Relaxed structures from a DFT study of SF4 adsorbed on bare cubic TaN(100), distorted

They can include metastable forms and reference structures, such as a clean host or a free molecule. Learned potentials proposed many of the starting structures, and made any amorphous part.

A slab (F4N48STa48), relaxed in r2SCAN+rVV10 with the first 32 atoms held:
101
Lattice="12.4087 0 0 0 12.4087 0 0 0 26" pbc="T T F"
N 0 0 5
N 3.102 0 5
N 6.204 0 5
N 9.306 0 5
Ta 1.551 1.551 5
Ta 4.653 1.551 5
Ta 7.755 1.551 5
Ta 10.858 1.551 5
N 0 3.102 5
N 3.102 3.102 5
N 6.204 3.102 5
N 9.306 3.102 5
Ta 1.551 4.653 5
Ta 4.653 4.653 5
Ta 7.755 4.653 5
Ta 10.858 4.653 5
N 0 6.204 5
N 3.102 6.204 5
N 6.204 6.204 5
N 9.306 6.204 5
Ta 1.551 7.755 5
Ta 4.653 7.755 5
Ta 7.755 7.755 5
Ta 10.858 7.755 5
N 0 9.306 5
N 3.102 9.306 5
N 6.204 9.306 5
N 9.306 9.306 5
Ta 1.551 10.858 5
Ta 4.653 10.858 5
Ta 7.755 10.858 5
Ta 10.858 10.858 5
Ta 2.902 0.044 7.14
N 10.836 1.381 7.122
N 7.847 1.667 7.107
N 1.538 1.786 7.088
Ta 3.298 3.105 7.127
Ta 6.055 3.059 7.119
Ta 9.483 3.136 7.115
N 1.551 4.492 7.12
N 7.747 4.467 7.119
N 4.68 4.777 7.118
N 10.85 4.891 7.106
Ta 2.94 6.182 7.141
Ta 9.113 6.21 7.118
N 4.64 7.551 7.096
N 10.785 7.666 7.122
N 1.642 7.93 7.097
N 7.781 7.977 7.098
Ta 3.327 9.309 7.14
Ta 9.414 9.443 7.11
N 1.611 10.701 7.113
N 7.638 10.718 7.11
N 10.967 11.039 7.147
N 4.637 11.068 7.104
Ta 9.209 12.306 7.145
Ta 0.17 0.024 7.218
N 4.609 1.38 7.168
Ta 12.283 3.141 7.249
Ta 0.162 6.237 7.187
Ta 6.345 6.198 7.203
Ta 6.02 9.294 7.232
Ta 12.36 9.311 7.226
Ta 6.278 0.046 7.295
Ta 7.654 1.441 9.2
Ta 1.498 1.499 9.184
Ta 10.942 1.61 9.208
Ta 10.953 4.569 9.193
Ta 7.641 7.675 9.171
Ta 1.414 7.84 9.215
Ta 10.967 7.891 9.216
Ta 1.431 10.776 9.233
Ta 4.735 10.818 9.212
Ta 10.989 10.764 9.247
Ta 7.735 10.921 9.211
N 3.127 3.105 9.289
N 9.319 3.079 9.339
N 3.095 6.184 9.306
N 9.328 6.232 9.31
N 3.071 12.368 9.344
N 9.338 0.012 9.405
Ta 4.761 1.457 9.44
N 6.19 3.104 9.363
Ta 1.439 4.641 9.407
Ta 7.741 4.719 9.366
Ta 4.709 7.748 9.379
N 3.09 9.319 9.361
N 9.308 9.31 9.375
N 6.128 6.136 9.453
N 12.328 6.245 9.49
N 6.298 9.33 9.534
N 12.38 -0.001 9.596
N 0.026 3.041 9.628
N 6.226 12.303 9.707
Ta 4.644 4.633 9.829
N 0.015 9.307 9.934
F 4.572 1.426 11.32
F 1.475 4.72 11.297
F 7.902 4.682 11.253
F 4.616 7.873 11.27
S 4.608 4.607 11.962

A slab (F4N48STa48), relaxed in r2SCAN+rVV10 with the first 32 atoms held:
101
Lattice="12.4087 0 0 0 12.4087 0 0 0 26" pbc="T T F"
N 0 0 5
N 3.102 0 5
N 6.204 0 5
N 9.306 0 5
Ta 1.551 1.551 5
Ta 4.653 1.551 5
Ta 7.755 1.551 5
Ta 10.858 1.551 5
N 0 3.102 5
N 3.102 3.102 5
N 6.204 3.102 5
N 9.306 3.102 5
Ta 1.551 4.653 5
Ta 4.653 4.653 5
Ta 7.755 4.653 5
Ta 10.858 4.653 5
N 0 6.204 5
N 3.102 6.204 5
N 6.204 6.204 5
N 9.306 6.204 5
Ta 1.551 7.755 5
Ta 4.653 7.755 5
Ta 7.755 7.755 5
Ta 10.858 7.755 5
N 0 9.306 5
N 3.102 9.306 5
N 6.204 9.306 5
N 9.306 9.306 5
Ta 1.551 10.858 5
Ta 4.653 10.858 5
Ta 7.755 10.858 5
Ta 10.858 10.858 5
Ta 2.933 0.008 7.129
Ta 9.155 0.035 7.129
N 4.648 1.368 7.122
N 1.544 1.729 7.107
N 7.775 1.756 7.09
Ta 3.287 3.094 7.117
Ta 9.527 3.096 7.113
N 7.772 4.447 7.086
N 1.593 4.504 7.133
N 4.64 4.819 7.125
N 10.833 4.859 7.103
Ta 2.942 6.219 7.126
Ta 9.108 6.201 7.143
N 4.683 7.571 7.139
N 10.849 7.56 7.125
N 1.541 7.93 7.14
N 7.791 7.929 7.102
Ta 3.276 9.269 7.102
N 1.583 10.66 7.092
N 7.815 10.705 7.11
N 4.637 11.022 7.134
N 10.839 11.052 7.087
Ta 0.15 0.022 7.203
Ta 6.35 0.01 7.211
N 10.89 1.417 7.153
Ta 6.047 3.097 7.244
Ta 12.277 3.13 7.154
Ta 6.348 6.18 7.207
Ta 6.122 9.313 7.223
Ta 9.488 9.303 7.157
Ta 12.272 9.307 7.226
Ta 0.138 6.186 7.279
Ta 7.666 1.514 9.177
Ta 10.967 4.641 9.187
Ta 7.676 4.711 9.177
Ta 1.446 7.685 9.23
Ta 10.907 7.783 9.219
Ta 4.788 7.88 9.241
Ta 7.666 7.855 9.218
Ta 4.782 10.749 9.233
Ta 7.649 10.754 9.223
Ta 10.923 10.8 9.188
Ta 1.463 10.901 9.169
N 9.297 0.013 9.316
N 3.07 3.1 9.287
N 9.354 3.083 9.281
N 3.109 6.232 9.315
N 3.127 12.369 9.302
Ta 1.492 1.481 9.387
Ta 4.718 1.62 9.413
N 12.375 3.03 9.377
Ta 4.72 4.564 9.41
Ta 1.474 4.743 9.397
N 9.276 6.213 9.383
N 3.107 9.306 9.363
N 12.3 0.011 9.478
N 6.194 6.247 9.508
N 9.331 9.31 9.483
N 6.195 12.367 9.511
N 6.333 3.107 9.585
N 0.035 9.3 9.641
N 12.295 6.258 9.669
Ta 10.806 1.526 9.867
N 6.23 9.308 9.929
F 1.622 1.438 11.26
F 4.63 1.57 11.29
F 4.624 4.629 11.289
F 1.521 4.66 11.281
S 10.631 1.592 12.014

A slab (F4N48STa48), relaxed in r2SCAN+rVV10 with the first 32 atoms held:
101
Lattice="12.4087 0 0 0 12.4087 0 0 0 26" pbc="T T F"
N 0 0 5
N 3.102 0 5
N 6.204 0 5
N 9.306 0 5
Ta 1.551 1.551 5
Ta 4.653 1.551 5
Ta 7.755 1.551 5
Ta 10.858 1.551 5
N 0 3.102 5
N 3.102 3.102 5
N 6.204 3.102 5
N 9.306 3.102 5
Ta 1.551 4.653 5
Ta 4.653 4.653 5
Ta 7.755 4.653 5
Ta 10.858 4.653 5
N 0 6.204 5
N 3.102 6.204 5
N 6.204 6.204 5
N 9.306 6.204 5
Ta 1.551 7.755 5
Ta 4.653 7.755 5
Ta 7.755 7.755 5
Ta 10.858 7.755 5
N 0 9.306 5
N 3.102 9.306 5
N 6.204 9.306 5
N 9.306 9.306 5
Ta 1.551 10.858 5
Ta 4.653 10.858 5
Ta 7.755 10.858 5
Ta 10.858 10.858 5
Ta 9.169 0.007 7.095
N 4.626 1.384 7.096
N 10.86 1.361 7.132
N 1.585 1.73 7.105
N 7.751 1.73 7.149
Ta 9.446 3.079 7.113
N 1.596 4.441 7.1
N 7.814 4.571 7.132
N 4.611 4.84 7.091
N 10.826 4.821 7.115
Ta 0.185 6.202 7.148
Ta 2.875 6.191 7.135
Ta 9.249 6.366 7.119
N 4.611 7.574 7.097
N 7.634 7.911 7.131
Ta 9.381 9.174 7.127
Ta 3.276 9.313 7.146
N 7.759 10.685 7.13
N 10.84 10.897 7.132
N 4.603 11.069 7.097
Ta 2.869 12.403 7.134
Ta 6.291 0.002 7.236
Ta 3.322 3.11 7.165
Ta 6.059 3.127 7.187
Ta 12.317 3.092 7.234
N 10.978 7.661 7.159
N 1.58 7.913 7.17
Ta 6.007 9.325 7.209
N 1.579 10.688 7.171
Ta 0.159 12.37 7.15
Ta 6.266 6.21 7.266
Ta 12.377 9.3 7.411
Ta 7.631 1.438 9.232
Ta 4.774 1.488 9.209
Ta 1.429 1.657 9.212
Ta 10.975 1.675 9.231
Ta 1.434 4.535 9.211
Ta 10.979 4.527 9.219
Ta 4.778 4.724 9.212
Ta 7.638 4.769 9.223
Ta 4.761 7.701 9.218
Ta 7.644 7.653 9.234
Ta 4.759 10.929 9.212
Ta 7.629 10.969 9.222
N 3.103 0.046 9.257
N 9.276 0.024 9.279
N 3.102 6.166 9.259
N 9.299 6.165 9.286
N 3.165 9.31 9.329
N 9.246 9.302 9.293
N 12.389 0.013 9.409
N 3.144 3.099 9.378
N 9.31 3.098 9.352
N 12.402 6.18 9.411
N 6.258 3.111 9.542
Ta 1.461 7.849 9.503
Ta 10.938 7.846 9.504
N 6.232 9.312 9.547
Ta 1.447 10.755 9.499
Ta 10.923 10.754 9.48
N 6.167 0.007 9.869
N 0.004 3.098 9.928
N 6.171 6.207 9.864
N 12.404 9.305 10.567
F 1.897 7.512 11.318
F 10.495 7.526 11.318
F 1.893 11.105 11.31
F 10.483 11.078 11.294
S 12.4 9.313 12.235

A slab (F4N48STa48), relaxed in r2SCAN+rVV10 with the first 32 atoms held:
101
Lattice="12.4087 0 0 0 12.4087 0 0 0 26" pbc="T T F"
N 0 0 5
N 3.102 0 5
N 6.204 0 5
N 9.306 0 5
Ta 1.551 1.551 5
Ta 4.653 1.551 5
Ta 7.755 1.551 5
Ta 10.858 1.551 5
N 0 3.102 5
N 3.102 3.102 5
N 6.204 3.102 5
N 9.306 3.102 5
Ta 1.551 4.653 5
Ta 4.653 4.653 5
Ta 7.755 4.653 5
Ta 10.858 4.653 5
N 0 6.204 5
N 3.102 6.204 5
N 6.204 6.204 5
N 9.306 6.204 5
Ta 1.551 7.755 5
Ta 4.653 7.755 5
Ta 7.755 7.755 5
Ta 10.858 7.755 5
N 0 9.306 5
N 3.102 9.306 5
N 6.204 9.306 5
N 9.306 9.306 5
Ta 1.551 10.858 5
Ta 4.653 10.858 5
Ta 7.755 10.858 5
Ta 10.858 10.858 5
N 4.597 1.37 7.108
N 10.85 1.388 7.12
N 7.774 1.71 7.124
N 1.576 1.769 7.104
Ta 3.31 3.113 7.146
Ta 9.463 3.097 7.106
N 1.549 4.466 7.106
N 7.772 4.486 7.15
N 4.607 4.846 7.102
N 10.846 4.829 7.117
Ta 2.881 6.211 7.133
Ta 9.139 6.219 7.11
N 4.602 7.59 7.101
N 10.84 7.575 7.142
N 7.746 7.94 7.136
N 1.581 7.952 7.115
Ta 3.296 9.325 7.146
Ta 9.486 9.308 7.12
Ta 12.252 9.284 7.129
N 1.539 10.668 7.096
N 7.762 10.694 7.126
N 10.88 10.986 7.132
N 4.603 11.06 7.104
Ta 9.194 12.393 7.122
Ta 0.143 0.004 7.18
Ta 2.873 0.001 7.161
Ta 6.287 0.003 7.221
Ta 6.066 3.104 7.183
Ta 6.289 6.208 7.218
Ta 6.056 9.322 7.198
Ta 12.259 3.087 7.272
Ta 0.142 6.235 7.25
Ta 1.443 1.541 9.19
Ta 4.763 1.485 9.213
Ta 7.634 1.453 9.219
Ta 10.918 4.515 9.207
Ta 1.484 4.695 9.198
Ta 4.768 4.717 9.212
Ta 7.611 4.749 9.239
Ta 7.613 7.638 9.23
Ta 4.77 7.684 9.215
Ta 4.756 10.928 9.216
Ta 7.621 10.951 9.224
N 3.137 3.103 9.333
N 9.254 3.107 9.314
N 9.266 6.175 9.326
N 3.14 9.307 9.3
N 9.299 9.326 9.268
N 9.291 12.394 9.34
N 3.102 0.034 9.377
Ta 10.939 1.621 9.407
N 3.103 6.188 9.363
Ta 1.45 7.738 9.373
Ta 10.948 7.747 9.41
N 12.356 9.373 9.375
Ta 1.525 10.865 9.36
N 12.332 12.358 9.415
N 12.334 6.115 9.541
N 0.114 3.145 9.644
N 6.226 3.094 9.558
N 6.228 9.31 9.553
Ta 10.777 10.85 9.834
N 6.174 0.001 9.874
N 6.169 6.198 9.904
F 1.648 10.889 11.244
F 10.795 1.699 11.297
F 1.552 7.749 11.259
F 10.751 7.673 11.279
S 10.627 10.837 11.97

A slab (F4N48STa48), relaxed in r2SCAN+rVV10 with the first 32 atoms held:
101
Lattice="12.4087 0 0 0 12.4087 0 0 0 26" pbc="T T F"
N 0 0 5
N 3.102 0 5
N 6.204 0 5
N 9.306 0 5
Ta 1.551 1.551 5
Ta 4.653 1.551 5
Ta 7.755 1.551 5
Ta 10.858 1.551 5
N 0 3.102 5
N 3.102 3.102 5
N 6.204 3.102 5
N 9.306 3.102 5
Ta 1.551 4.653 5
Ta 4.653 4.653 5
Ta 7.755 4.653 5
Ta 10.858 4.653 5
N 0 6.204 5
N 3.102 6.204 5
N 6.204 6.204 5
N 9.306 6.204 5
Ta 1.551 7.755 5
Ta 4.653 7.755 5
Ta 7.755 7.755 5
Ta 10.858 7.755 5
N 0 9.306 5
N 3.102 9.306 5
N 6.204 9.306 5
N 9.306 9.306 5
Ta 1.551 10.858 5
Ta 4.653 10.858 5
Ta 7.755 10.858 5
Ta 10.858 10.858 5
Ta 2.898 0.044 7.14
N 10.836 1.376 7.123
N 7.847 1.659 7.108
N 1.536 1.787 7.089
Ta 3.295 3.105 7.128
Ta 6.055 3.057 7.119
Ta 9.483 3.131 7.114
N 1.548 4.493 7.12
N 7.748 4.467 7.12
N 4.678 4.774 7.119
N 10.845 4.89 7.106
Ta 2.939 6.182 7.14
Ta 9.111 6.212 7.116
N 4.638 7.549 7.097
N 10.78 7.671 7.122
N 1.642 7.928 7.098
N 7.776 7.979 7.097
Ta 3.326 9.309 7.142
Ta 9.404 9.449 7.113
N 1.608 10.699 7.112
N 7.626 10.724 7.108
N 10.974 11.033 7.141
N 4.632 11.069 7.102
Ta 9.213 12.298 7.147
Ta 0.172 0.023 7.216
N 4.603 1.383 7.17
Ta 12.279 3.139 7.248
Ta 0.159 6.238 7.187
Ta 6.343 6.198 7.206
Ta 6.014 9.296 7.227
Ta 12.361 9.306 7.229
Ta 6.27 0.049 7.298
Ta 7.651 1.44 9.202
Ta 1.495 1.504 9.184
Ta 10.939 1.609 9.207
Ta 10.951 4.567 9.194
Ta 7.638 7.673 9.17
Ta 1.409 7.839 9.217
Ta 10.961 7.891 9.216
Ta 1.429 10.775 9.233
Ta 4.735 10.824 9.211
Ta 10.985 10.764 9.243
Ta 7.735 10.921 9.21
N 3.124 3.104 9.289
N 9.318 3.079 9.338
N 3.09 6.185 9.306
N 9.325 6.231 9.308
N 3.069 12.37 9.343
N 9.338 0.013 9.406
Ta 4.762 1.452 9.443
N 6.189 3.103 9.363
Ta 1.436 4.641 9.407
Ta 7.736 4.722 9.367
Ta 4.706 7.744 9.379
N 3.088 9.318 9.359
N 9.301 9.307 9.379
N 6.125 6.135 9.457
N 12.324 6.245 9.489
N 6.292 9.329 9.527
N 0.022 3.041 9.629
N 12.379 12.407 9.592
N 6.229 12.301 9.715
Ta 4.64 4.632 9.828
N 0.011 9.308 9.931
F 4.573 1.422 11.322
F 1.47 4.721 11.297
F 7.899 4.681 11.254
F 4.612 7.872 11.269
S 4.599 4.602 11.961

A slab (F4N48STa48), relaxed in r2SCAN+rVV10 with the first 32 atoms held:
101
Lattice="12.4087 0 0 0 12.4087 0 0 0 26" pbc="T T F"
N 0 0 5
N 3.102 0 5
N 6.204 0 5
N 9.306 0 5
Ta 1.551 1.551 5
Ta 4.653 1.551 5
Ta 7.755 1.551 5
Ta 10.858 1.551 5
N 0 3.102 5
N 3.102 3.102 5
N 6.204 3.102 5
N 9.306 3.102 5
Ta 1.551 4.653 5
Ta 4.653 4.653 5
Ta 7.755 4.653 5
Ta 10.858 4.653 5
N 0 6.204 5
N 3.102 6.204 5
N 6.204 6.204 5
N 9.306 6.204 5
Ta 1.551 7.755 5
Ta 4.653 7.755 5
Ta 7.755 7.755 5
Ta 10.858 7.755 5
N 0 9.306 5
N 3.102 9.306 5
N 6.204 9.306 5
N 9.306 9.306 5
Ta 1.551 10.858 5
Ta 4.653 10.858 5
Ta 7.755 10.858 5
Ta 10.858 10.858 5
Ta 2.947 0.021 7.106
N 4.645 1.4 7.141
N 10.809 1.371 7.103
N 1.533 1.727 7.125
N 7.782 1.757 7.099
Ta 3.255 3.107 7.113
Ta 9.518 3.117 7.131
N 1.543 4.496 7.137
N 7.779 4.458 7.107
N 4.663 4.799 7.104
N 10.829 4.862 7.115
Ta 2.946 6.19 7.108
Ta 9.101 6.217 7.129
N 4.671 7.571 7.124
N 10.84 7.563 7.101
N 1.546 7.907 7.125
N 7.76 7.953 7.106
Ta 3.258 9.283 7.109
Ta 9.501 9.298 7.144
N 1.563 10.695 7.141
N 7.763 10.664 7.107
N 4.643 11.035 7.124
N 10.807 11.029 7.108
Ta 9.099 12.405 7.143
Ta 0.08 0.001 7.22
Ta 6.343 0.025 7.21
Ta 12.258 3.124 7.188
Ta 6.343 6.194 7.231
Ta 12.278 9.291 7.231
Ta 6.062 3.1 7.293
Ta 0.127 6.189 7.301
Ta 6.064 9.293 7.271
Ta 1.412 1.447 9.225
Ta 7.677 1.51 9.197
Ta 10.955 1.462 9.212
Ta 7.667 4.657 9.201
Ta 10.968 4.694 9.211
N 3.144 6.108 9.235
Ta 7.662 7.758 9.203
Ta 10.942 7.801 9.204
Ta 4.755 10.774 9.214
Ta 7.676 10.802 9.203
Ta 1.403 10.995 9.245
Ta 10.966 10.956 9.227
N 3.076 0.005 9.325
N 3.049 3.078 9.285
N 9.348 3.107 9.329
Ta 1.536 7.685 9.303
Ta 4.685 7.833 9.313
N 3.056 9.426 9.277
Ta 4.708 1.636 9.422
Ta 4.726 4.54 9.423
Ta 1.47 4.745 9.437
N 9.266 6.208 9.379
N 9.337 9.314 9.391
N 9.271 12.397 9.417
N 12.399 3.083 9.486
N 6.162 6.223 9.518
N 6.19 12.375 9.523
N 6.344 3.069 9.64
N 0.034 9.334 9.559
N 12.329 6.286 9.695
N 6.253 9.297 9.726
N 12.369 0.018 9.93
F 4.561 1.553 11.306
F 4.631 4.573 11.302
F 1.56 4.672 11.319
S 3.1 8.19 11.323
F 3.181 7.011 12.464

A slab (F4N48STa48), relaxed in r2SCAN+rVV10 with the first 32 atoms held:
101
Lattice="12.4087 0 0 0 12.4087 0 0 0 26" pbc="T T F"
N 0 0 5
N 3.102 0 5
N 6.204 0 5
N 9.306 0 5
Ta 1.551 1.551 5
Ta 4.653 1.551 5
Ta 7.755 1.551 5
Ta 10.858 1.551 5
N 0 3.102 5
N 3.102 3.102 5
N 6.204 3.102 5
N 9.306 3.102 5
Ta 1.551 4.653 5
Ta 4.653 4.653 5
Ta 7.755 4.653 5
Ta 10.858 4.653 5
N 0 6.204 5
N 3.102 6.204 5
N 6.204 6.204 5
N 9.306 6.204 5
Ta 1.551 7.755 5
Ta 4.653 7.755 5
Ta 7.755 7.755 5
Ta 10.858 7.755 5
N 0 9.306 5
N 3.102 9.306 5
N 6.204 9.306 5
N 9.306 9.306 5
Ta 1.551 10.858 5
Ta 4.653 10.858 5
Ta 7.755 10.858 5
Ta 10.858 10.858 5
N 4.652 1.371 7.127
N 10.825 1.391 7.104
N 1.581 1.725 7.138
N 7.742 1.75 7.115
Ta 3.278 3.108 7.123
Ta 9.489 3.115 7.135
N 1.599 4.503 7.143
N 7.776 4.47 7.128
N 4.637 4.854 7.078
N 10.827 4.856 7.104
Ta 9.083 6.214 7.14
Ta 2.961 6.251 7.108
N 4.669 7.634 7.148
N 10.85 7.559 7.091
N 1.543 7.943 7.11
N 7.761 7.955 7.124
Ta 3.288 9.317 7.125
Ta 6.047 9.314 7.13
Ta 9.508 9.3 7.129
N 1.542 10.677 7.141
N 7.799 10.675 7.093
N 4.647 11.033 7.136
N 10.81 11.036 7.114
Ta 2.942 12.386 7.113
Ta 0.088 0 7.213
Ta 9.123 0.022 7.158
Ta 12.292 3.128 7.196
Ta 6.365 6.226 7.153
Ta 12.262 9.311 7.213
Ta 6.079 3.128 7.258
Ta 0.142 6.186 7.263
Ta 6.321 12.392 7.268
Ta 1.427 1.443 9.24
Ta 7.713 1.496 9.217
Ta 10.972 1.456 9.218
Ta 4.733 1.591 9.216
Ta 4.761 4.575 9.174
Ta 10.974 4.65 9.194
Ta 1.455 7.669 9.203
Ta 10.924 7.798 9.182
Ta 7.69 10.945 9.192
Ta 10.978 10.942 9.228
Ta 1.418 10.971 9.241
N 3.127 3.094 9.345
N 9.348 3.09 9.326
N 3.122 6.23 9.291
N 9.338 6.208 9.309
N 3.115 9.287 9.277
N 9.333 9.34 9.317
N 3.081 0.027 9.366
Ta 1.472 4.732 9.413
Ta 7.69 4.681 9.39
N 6.117 6.251 9.402
Ta 7.7 7.704 9.371
N 6.176 9.275 9.369
Ta 4.723 10.887 9.399
N 0.023 3.066 9.522
N 9.302 12.405 9.471
N 6.202 0.06 9.645
N 6.251 3.05 9.603
N 0.042 9.323 9.578
N 12.306 6.254 9.665
Ta 4.589 7.734 9.834
N 12.398 0.009 9.94
F 7.864 7.776 11.247
F 1.652 4.732 11.304
F 7.816 4.72 11.275
F 4.572 10.904 11.286
S 4.431 7.651 11.973

A slab (F4N48STa48), relaxed in rev-vdW-DF2 with the first 32 atoms held:
101
Lattice="12.4534 0 0 0 12.4534 0 0 0 26.0936" pbc="T T F"
N 0 0 5.018
N 3.113 0 5.018
N 6.226 0 5.018
N 9.339 0 5.018
Ta 1.557 1.557 5.018
Ta 4.67 1.557 5.018
Ta 7.783 1.557 5.018
Ta 10.897 1.557 5.018
N 0 3.113 5.018
N 3.113 3.113 5.018
N 6.226 3.113 5.018
N 9.339 3.113 5.018
Ta 1.557 4.67 5.018
Ta 4.67 4.67 5.018
Ta 7.783 4.67 5.018
Ta 10.897 4.67 5.018
N 0 6.226 5.018
N 3.113 6.226 5.018
N 6.226 6.226 5.018
N 9.339 6.226 5.018
Ta 1.557 7.783 5.018
Ta 4.67 7.783 5.018
Ta 7.783 7.783 5.018
Ta 10.897 7.783 5.018
N 0 9.339 5.018
N 3.113 9.339 5.018
N 6.226 9.339 5.018
N 9.339 9.339 5.018
Ta 1.557 10.897 5.018
Ta 4.67 10.897 5.018
Ta 7.783 10.897 5.018
Ta 10.897 10.897 5.018
N 10.886 1.401 7.148
N 7.79 4.496 7.146
N 4.662 4.859 7.111
N 10.877 4.855 7.141
N 10.888 7.595 7.131
N 1.553 7.96 7.139
N 7.804 7.968 7.142
N 7.823 10.724 7.128
Ta 9.184 0.019 7.192
N 4.675 1.381 7.159
N 1.591 1.719 7.159
N 7.772 1.741 7.151
Ta 3.277 3.117 7.158
Ta 9.5 3.119 7.165
Ta 12.351 3.135 7.227
N 1.598 4.521 7.165
Ta 9.137 6.228 7.177
Ta 2.981 6.263 7.151
Ta 6.377 6.254 7.189
N 4.681 7.663 7.183
Ta 3.288 9.349 7.153
Ta 6.089 9.334 7.17
Ta 9.529 9.342 7.158
Ta 12.317 9.343 7.235
N 1.546 10.722 7.161
N 4.685 11.052 7.152
N 10.877 11.076 7.157
Ta 2.982 12.424 7.169
Ta 0.108 0.001 7.251
Ta 6.107 3.133 7.266
Ta 0.141 6.208 7.27
Ta 6.348 12.437 7.282
Ta 4.758 4.598 9.216
Ta 11 4.666 9.241
Ta 1.478 7.726 9.24
Ta 10.967 7.816 9.231
Ta 7.746 10.984 9.237
Ta 1.47 1.479 9.269
Ta 7.744 1.514 9.263
Ta 10.985 1.508 9.259
Ta 4.743 1.58 9.262
N 3.133 6.247 9.339
N 3.121 9.322 9.332
Ta 10.991 10.939 9.267
Ta 1.461 10.983 9.268
N 3.098 0.028 9.436
N 3.131 3.099 9.394
N 9.383 3.101 9.389
Ta 1.493 4.721 9.447
Ta 7.741 4.685 9.426
N 9.379 6.226 9.363
N 6.157 6.26 9.433
Ta 7.74 7.749 9.411
N 6.205 9.317 9.409
N 9.373 9.37 9.375
Ta 4.722 10.913 9.436
N 9.344 0.003 9.512
N 6.232 0.042 9.648
N 0.015 3.081 9.569
N 6.259 3.069 9.612
N 0.035 9.357 9.62
N 12.383 6.263 9.661
N 12.437 0.007 9.82
Ta 4.621 7.754 9.867
F 7.838 4.718 11.327
F 7.896 7.806 11.302
F 4.603 10.935 11.339
F 1.66 4.729 11.353
S 4.481 7.673 12.019

A slab (F4N48STa48), relaxed in vdW-DF2 with the first 32 atoms held:
101
Lattice="12.7711 0 0 0 12.7711 0 0 0 26.7592" pbc="T T F"
N 0 0 5.146
N 3.193 0 5.146
N 6.385 0 5.146
N 9.578 0 5.146
Ta 1.596 1.596 5.146
Ta 4.789 1.596 5.146
Ta 7.981 1.596 5.146
Ta 11.175 1.596 5.146
N 0 3.193 5.146
N 3.193 3.193 5.146
N 6.385 3.193 5.146
N 9.578 3.193 5.146
Ta 1.596 4.789 5.146
Ta 4.789 4.789 5.146
Ta 7.981 4.789 5.146
Ta 11.175 4.789 5.146
N 0 6.385 5.146
N 3.193 6.385 5.146
N 6.385 6.385 5.146
N 9.578 6.385 5.146
Ta 1.596 7.981 5.146
Ta 4.789 7.981 5.146
Ta 7.981 7.981 5.146
Ta 11.175 7.981 5.146
N 0 9.578 5.146
N 3.193 9.578 5.146
N 6.385 9.578 5.146
N 9.578 9.578 5.146
Ta 1.596 11.175 5.146
Ta 4.789 11.175 5.146
Ta 7.981 11.175 5.146
Ta 11.175 11.175 5.146
Ta 3.379 3.184 7.315
N 7.982 4.619 7.338
N 4.765 5.009 7.32
N 11.105 4.959 7.335
Ta 3.019 6.414 7.314
N 11.122 7.761 7.306
N 4.753 7.954 7.28
N 1.593 8.175 7.342
N 8.049 8.198 7.349
N 8.062 11.002 7.311
N 11.127 11.374 7.34
Ta 3.167 12.575 7.341
Ta 9.392 0.053 7.371
N 4.792 1.382 7.356
N 11.127 1.46 7.36
N 1.689 1.664 7.352
N 7.975 1.827 7.351
Ta 9.767 3.194 7.356
Ta 12.645 3.206 7.379
N 1.649 4.618 7.361
Ta 9.305 6.409 7.37
Ta 6.533 6.46 7.366
Ta 6.335 9.544 7.359
Ta 9.844 9.588 7.352
Ta 12.594 9.57 7.411
Ta 3.275 9.725 7.362
N 1.473 11.037 7.394
N 4.945 11.27 7.381
Ta 0.049 0.008 7.508
Ta 6.561 0.004 7.498
Ta 6.27 3.214 7.483
Ta 0.084 6.35 7.48
Ta 1.453 1.453 9.538
Ta 7.9 1.536 9.54
Ta 4.859 1.715 9.518
N 9.604 3.217 9.529
Ta 4.966 4.7 9.473
Ta 11.388 4.894 9.53
Ta 1.446 7.861 9.513
Ta 11.265 7.944 9.495
N 3.256 9.538 9.534
N 9.609 9.59 9.536
Ta 7.914 11.27 9.491
Ta 11.31 11.281 9.55
N 3.171 0.037 9.619
Ta 11.326 1.458 9.556
N 3.242 3.223 9.581
N 3.195 6.437 9.563
N 9.609 6.378 9.559
Ta 1.431 11.332 9.577
N 9.569 0.012 9.726
N 0.027 3.166 9.721
Ta 7.936 4.773 9.703
Ta 1.533 4.909 9.741
N 6.28 6.465 9.667
Ta 7.873 7.976 9.672
N 6.323 9.533 9.662
Ta 4.918 11.191 9.747
N 0.037 9.599 9.805
N 6.353 0.074 9.917
N 6.437 3.13 9.945
N 12.677 6.48 10.186
Ta 4.642 7.948 10.199
N 12.762 0.015 10.325
F 8.064 4.842 11.627
F 8.075 8.033 11.59
F 1.741 4.794 11.664
F 4.717 11.23 11.666
S 4.485 7.869 12.373
